Relaxed surfaces of Na4P4Sn3Ge (P3m1)

Miller indices refer to the conventional cell with roughly a = 3.8 Å, c = 22.9 Å. A slab's termination, or an adsorbate's site, needn't be the most stable one. Unless it was free, the lattice is the bulk crystal's, which may come from another functional.

A (0001) slab (2 Ge, 8 Na, 8 P and 6 Sn atoms), relaxed in r2SCAN+rVV10 with the first 14 atoms held:
24
Lattice="3.8272 0 0 0 6.6288 0 0 0 37.6835" pbc="T T F"
Na 0 2.21 12.798
Na 1.914 5.524 12.798
P 1.914 1.105 14.73
P 0 4.419 14.73
Sn 0 0 16.058
Sn 1.914 3.314 16.058
Na 1.914 1.105 18.623
Na 0 4.419 18.623
P 0 2.21 20.554
P 1.914 5.524 20.554
Sn 0 0 21.882
Sn 1.914 3.314 21.882
Na 0 2.21 24.448
Na 1.914 5.524 24.448
Na 1.914 1.121 7.766
P 1.914 5.532 9.439
P 0 2.204 9.474
Ge 1.914 3.347 10.545
Ge 0 6.603 10.6
P 1.914 1.081 26.425
P 0 4.442 26.39
Sn 1.914 3.301 27.664
Sn 0 0.021 27.789
Na 0 4.369 29.885

A (11-20) slab (6 Ge, 24 Na, 24 P and 18 Sn atoms), relaxed in r2SCAN+rVV10:
72
Lattice="6.6288 0 0 0 22.8635 0 0 0 24.3879" pbc="T T F"
Na 4.262 17.744 7.232
P 4.396 1.741 7.339
Na 4.178 5.855 7.324
P 2.308 8.022 7.294
Na 2.529 11.477 7.258
P 4.353 13.654 7.291
Ge 6.594 19.777 7.322
Na 2.362 22.648 7.296
P 2.241 19.751 7.531
Sn 6.297 3.255 7.709
Sn 0.22 9.236 7.83
Sn 6.322 15.061 7.759
Na 1.186 5.938 9.106
P 1.149 1.762 9.171
Sn 3.302 3.19 9.177
P 5.467 7.615 9.232
Na 5.46 11.82 9.235
P 1.188 13.516 9.172
Sn 3.306 14.987 9.22
Na 1.157 17.605 9.328
Na 5.467 22.78 9.321
Sn 3.36 9.105 9.4
P 5.545 19.642 9.424
Ge 3.245 20.58 9.52
Sn 0.074 3.223 11.117
Sn 0.059 14.922 11.131
Na 4.441 17.442 11.138
P 4.429 1.998 11.236
Na 4.428 5.709 11.212
Sn 6.626 9.007 11.183
Na 2.225 11.702 11.234
P 4.417 13.686 11.243
Na 2.238 0.045 11.286
P 2.215 7.688 11.276
P 2.219 19.364 11.341
Ge 0.067 20.578 11.326
P 5.534 19.364 13.047
Na 5.553 0.045 13.102
P 5.53 7.688 13.111
P 1.103 13.686 13.144
Ge 3.382 20.578 13.062
P 1.115 1.998 13.152
Na 1.114 5.709 13.176
Sn 3.312 9.007 13.205
Na 5.54 11.702 13.154
Na 1.126 17.442 13.25
Sn 3.388 3.223 13.271
Sn 3.373 14.922 13.257
Ge 6.56 20.58 14.868
Sn 0.046 9.105 14.988
P 2.23 19.642 14.964
Na 4.471 17.605 15.06
Na 2.153 22.78 15.067
P 4.463 1.762 15.217
Sn 6.617 3.19 15.211
P 2.153 7.615 15.156
Na 2.146 11.82 15.153
P 4.502 13.516 15.216
Sn 6.62 14.987 15.168
Na 4.501 5.938 15.282
Sn 3.535 9.236 16.558
Sn 3.007 15.061 16.629
Sn 2.982 3.255 16.679
P 5.556 19.751 16.857
P 1.081 1.741 17.049
Na 0.863 5.855 17.064
P 5.622 8.022 17.094
Na 5.843 11.477 17.13
P 1.038 13.654 17.096
Ge 3.28 19.777 17.066
Na 5.676 22.648 17.092
Na 0.947 17.744 17.156

A (0001) slab (1 Ge, 4 Na, 4 P and 3 Sn atoms), relaxed in r2SCAN+rVV10 with the first 6 atoms held:
12
Lattice="3.8272 0 0 -1.9136 3.3144 0 0 0 35.1182" pbc="T T F"
Na 0 2.21 12.798
P 1.914 1.105 14.73
Sn 0 0 16.058
Na 1.914 1.105 18.623
P 0 2.21 20.554
Sn 0 0 21.882
Na 1.914 1.105 7.462
P 0 2.21 9.342
Ge 0 0 10.474
Na 0 2.21 24.476
P 1.914 1.105 26.29
Sn 0 0 27.626

A (10-10) slab (4 Ge, 16 Na, 16 P and 12 Sn atoms), relaxed in r2SCAN+rVV10 with the first 20 atoms held:
48
Lattice="3.8272 0 0 0 22.8635 0 0 0 28.0777" pbc="T T F"
P 0 7.752 11.829
Na 0 11.646 11.829
P 0 19.441 11.829
Na 0 22.86 11.829
P 1.914 1.929 12.934
Na 1.914 5.821 12.934
P 1.914 13.578 12.934
Na 1.914 17.472 12.934
Sn 0 3.256 14.039
Sn 0 9.081 14.039
Sn 0 14.906 14.039
Ge 0 20.579 14.039
P 1.914 7.752 15.144
Na 1.914 11.646 15.144
P 1.914 19.441 15.144
Na 1.914 22.86 15.144
P 0 1.929 16.248
Na 0 5.821 16.248
P 0 13.578 16.248
Na 0 17.472 16.248
Sn 0 9.104 7.793
Ge 0 20.616 8.06
P 1.914 7.552 8.438
Na 1.914 11.931 8.519
Na 1.914 0.253 8.56
P 1.914 19.303 8.724
P 0 2.128 9.417
P 0 13.737 9.432
Na 0 5.562 9.529
Na 0 17.183 9.55
Sn 1.914 3.189 10.662
Sn 1.914 9.053 10.667
Sn 1.914 14.834 10.656
Ge 1.914 20.604 10.806
Ge 1.914 20.533 17.28
Sn 1.914 3.239 17.402
Sn 1.914 9.025 17.422
Sn 1.914 14.883 17.411
P 0 19.597 18.387
Na 0 11.407 18.544
Na 0 22.646 18.513
P 0 7.919 18.64
Na 1.914 17.782 19.424
P 1.914 1.757 19.641
Na 1.914 6.129 19.568
P 1.914 13.416 19.651
Sn 0 3.311 20.281
Sn 0 14.982 20.264

A (10-11) slab (4 Ge, 16 Na, 16 P and 12 Sn atoms), relaxed in r2SCAN+rVV10 with the first 22 atoms held:
48
Lattice="3.8272 0 0 1.9136 23.1025 0 0 0 28.9235" pbc="T T F"
Sn 3.827 2.271 11.673
P 3.827 18.606 11.808
P 1.914 12.645 12.061
Na 3.827 21.99 12.299
Sn 3.827 8.036 12.509
Na 1.914 16.498 12.619
Sn 3.827 13.801 13.345
P 1.914 6.563 13.412
P 3.827 0.641 13.669
Na 1.914 10.416 13.97
Na 3.827 4.493 14.228
Ge 3.827 19.415 14.158
Sn 1.914 1.796 14.953
P 1.914 18.13 15.089
P 3.827 12.17 15.341
Na 1.914 21.514 15.579
Sn 1.914 7.56 15.789
Na 3.827 16.023 15.899
Sn 1.914 13.326 16.625
P 3.827 6.087 16.692
P 1.914 0.165 16.95
Na 3.827 9.941 17.25
Na 1.914 11.46 7.751
Ge 3.827 20.365 8.295
P 3.827 13.235 8.582
P 1.914 18.949 8.7
Na 1.914 22.786 9.179
Na 3.827 16.746 9.273
Sn 1.914 8.483 9.53
Sn 1.914 14.205 9.943
P 3.827 6.917 10.054
P 1.914 1.475 10.237
Na 3.827 11.098 10.695
Na 1.914 4.742 10.803
Ge 1.914 19.913 10.959
Ge 1.914 18.926 17.351
Na 1.914 4.091 17.65
Sn 3.827 1.313 18.266
P 3.827 17.845 18.318
P 1.914 11.634 18.705
Na 3.827 20.835 18.871
Na 1.914 15.931 19.118
Sn 3.827 6.894 19.224
Sn 3.827 13.104 19.507
P 1.914 5.548 20.155
P 1.914 22.624 20.275
Na 3.827 3.768 21.067
Sn 1.914 0.932 21.177
